Relaxed structures: Rb2PdO2

In Rb2PdO2, a fraction x of the Rb atoms was replaced by K. Every composition used one cell of 10 atoms with 4 of these sites, and the atoms and the lattice relaxed.

Rb2PdO2 (Immm), relaxed in TM (VASP):
{"group": "Immm", "cell": {"a": 3.211, "b": 6.151, "c": 8.946}, "sites": [["O", "4g", 0, 0.2151, 0], ["Pd", "2b", 0, 0.5, 0.5], ["Rb", "4i", 0, 0, 0.3204]]}

KRb3Pd2O4 (Cm), relaxed in PBEsol (our DFT code):
{"group": "Cm", "cell": {"a": 9.421, "b": 6.094, "c": 6.333, "beta": 109.68}, "sites": [["K", "2a", 0.3289, 0, 0.1652], ["O", "4b", 0.0015, 0.2146, 0.0012], ["O", "4b", 0.4958, 0.2852, 0.497], ["Pd", "2a", 0.0002, 0, 0.2496], ["Pd", "2a", 0.4997, 0.5, 0.7501], ["Rb", "2a", 0.1779, 0.5, 0.8389], ["Rb", "2a", 0.1784, 0.5, 0.3388], ["Rb", "2a", 0.3203, 0, 0.6609]]}

KRbPdO2 (C2/m), relaxed in r2SCAN (our DFT code):
{"group": "C2/m", "cell": {"a": 9.354, "b": 6.128, "c": 6.324, "beta": 109.73}, "sites": [["K", "4i", 0.1714, 0.5, 0.8357], ["O", "4g", 0, 0.2168, 0], ["O", "4h", 0, 0.217, 0.5], ["Pd", "4i", 0.0004, 0, 0.2492], ["Rb", "4i", 0.1805, 0.5, 0.3395]]}

KRbPdO2 (C2/m), relaxed in PBEsol (our DFT code):
{"group": "C2/m", "cell": {"a": 9.314, "b": 6.061, "c": 6.299, "beta": 109.75}, "sites": [["K", "4i", 0.1719, 0.5, 0.836], ["O", "4g", 0, 0.2165, 0], ["O", "4h", 0, 0.2168, 0.5], ["Pd", "4i", 0.0005, 0, 0.2494], ["Rb", "4i", 0.18, 0.5, 0.3394]]}

KRbPdO2 (C2/m), relaxed in TM (VASP):
{"group": "C2/m", "cell": {"a": 9.291, "b": 6.09, "c": 6.349, "beta": 109.97}, "sites": [["K", "4i", 0.1743, 0.5, 0.837], ["O", "4g", 0, 0.2187, 0], ["O", "4h", 0, 0.2189, 0.5], ["Pd", "4i", 0.0005, 0, 0.2493], ["Rb", "4i", 0.1812, 0.5, 0.34]]}

K3RbPd2O4 (Cm), relaxed in PBEsol (our DFT code):
{"group": "Cm", "cell": {"a": 9.194, "b": 6.024, "c": 6.271, "beta": 110.04}, "sites": [["K", "2a", 0.1737, 0.5, 0.3359], ["K", "2a", 0.3249, 0, 0.1631], ["K", "2a", 0.326, 0, 0.6631], ["O", "4b", 0.0049, 0.2184, 0.0035], ["O", "4b", 0.4923, 0.2816, 0.4958], ["Pd", "2a", 0, 0, 0.2508], ["Pd", "2a", 0.0006, 0, 0.7501], ["Rb", "2a", 0.1803, 0.5, 0.8383]]}

K2PdO2 (started in Immm), relaxed in TM (VASP):
{"group": "C2/m", "cell": {"a": 9.012, "b": 6.016, "c": 3.145, "beta": 110.41}, "sites": [["K", "4i", 0.177, 0.5, 0.677], ["O", "4g", 0, 0.2226, 0], ["Pd", "2c", 0, 0, 0.5]]}
